Relaxed structures: Fm-3m LaS(100) on P63/mmc Co(0001)

3 cells of LaS(100) on 10 of Co(0001), with [011] along [1-100]; the film is strained by +3.0% and −0.9% in the plane and −0.2% along its normal. The learned potential PET-MAD placed the film on the substrate, for up to three pairs of terminations. DFT then relaxed up to 6 Å on each side of the interface, with the rest of the substrate held and the rest of the film rigid, and the same atoms of each slab alone.

The interface (60 Co, 12 La and 12 S atoms), relaxed in r2SCAN+rVV10:
84
Lattice="0 4.2717 0 -12.3313 0 0 0 0 35.84" pbc="T T F"
Co -9.865 1.424 7.123
Co -7.399 1.424 7.123
Co -4.933 1.424 7.123
Co -2.466 1.424 7.123
Co 0 1.424 7.123
Co -11.098 3.56 7.123
Co -8.632 3.56 7.123
Co -6.166 3.56 7.123
Co -3.699 3.56 7.123
Co -1.233 3.56 7.123
Co -11.098 0.712 9.125
Co -8.632 0.712 9.125
Co -6.166 0.712 9.125
Co -3.699 0.712 9.125
Co -1.233 0.712 9.125
Co -9.865 2.848 9.125
Co -7.399 2.848 9.125
Co -4.933 2.848 9.125
Co -2.466 2.848 9.125
Co 0 2.848 9.125
Co -9.865 1.424 11.126
Co -7.399 1.424 11.126
Co -4.933 1.424 11.126
Co -2.466 1.424 11.126
Co 0 1.424 11.126
Co -11.098 3.56 11.126
Co -8.632 3.56 11.126
Co -6.166 3.56 11.126
Co -3.699 3.56 11.126
Co -1.233 3.56 11.126
Co -11.101 0.708 13.108
Co -8.63 0.716 13.082
Co -6.165 0.706 13.116
Co -3.701 0.715 13.084
Co -1.23 0.709 13.104
Co 0.001 2.846 13.067
Co -9.866 2.856 13.098
Co -7.396 2.852 13.085
Co -4.935 2.851 13.082
Co -2.466 2.857 13.1
Co -9.861 1.412 15.112
Co -7.404 1.436 15.133
Co -4.926 1.443 15.137
Co -2.469 1.408 15.108
Co 0 1.47 15.144
Co -11.125 3.536 15.17
Co -8.619 3.549 15.15
Co -6.162 3.519 15.191
Co -3.716 3.548 15.155
Co -1.204 3.54 15.166
Co -11.116 0.718 17.013
Co -8.625 0.721 17.02
Co -6.163 0.718 17.009
Co -3.708 0.722 17.022
Co -1.21 0.72 17.014
Co -9.876 2.855 17.049
Co -2.453 2.853 17.035
Co -7.428 2.853 17.199
Co -4.895 2.851 17.248
Co -0.007 2.836 17.469
La -10.378 0.731 19.673
La -6.228 0.739 19.673
La -2.099 0.726 19.663
S -8.286 2.869 19.959
S -4.187 2.868 19.964
S -0.068 2.867 19.973
S -10.345 0.734 22.724
S -6.233 0.733 22.729
S -2.122 0.734 22.722
La -8.288 2.87 22.845
La -4.179 2.869 22.844
La -0.068 2.869 22.841
La -10.343 0.736 25.724
La -6.232 0.736 25.724
La -2.122 0.736 25.724
S -8.291 2.87 25.718
S -4.18 2.87 25.718
S -0.07 2.87 25.718
La -8.29 2.87 28.511
La -4.18 2.87 28.511
La -0.069 2.87 28.511
S -10.343 0.733 28.758
S -6.232 0.733 28.758
S -2.122 0.733 28.758

The strained slab of Fm-3m LaS(100) alone (12 La and 12 S atoms), relaxed in r2SCAN+rVV10:
24
Lattice="0 4.2717 0 -12.3313 0 0 0 0 22.4" pbc="T T F"
S -8.281 2.875 6.712
S -4.171 2.874 6.713
S -0.06 2.874 6.711
La -10.339 0.739 6.954
La -6.228 0.739 6.954
La -2.116 0.74 6.955
S -10.339 0.736 9.745
S -6.229 0.736 9.745
S -2.118 0.736 9.745
La -8.284 2.873 9.745
La -4.171 2.872 9.745
La -0.062 2.872 9.744
S -8.283 2.868 12.649
S -4.173 2.868 12.649
S -0.062 2.868 12.649
La -10.335 0.733 12.655
La -6.225 0.733 12.655
La -2.114 0.733 12.655
La -8.283 2.868 15.441
La -4.172 2.868 15.441
La -0.062 2.868 15.441
S -10.336 0.731 15.689
S -6.225 0.731 15.689
S -2.115 0.731 15.689
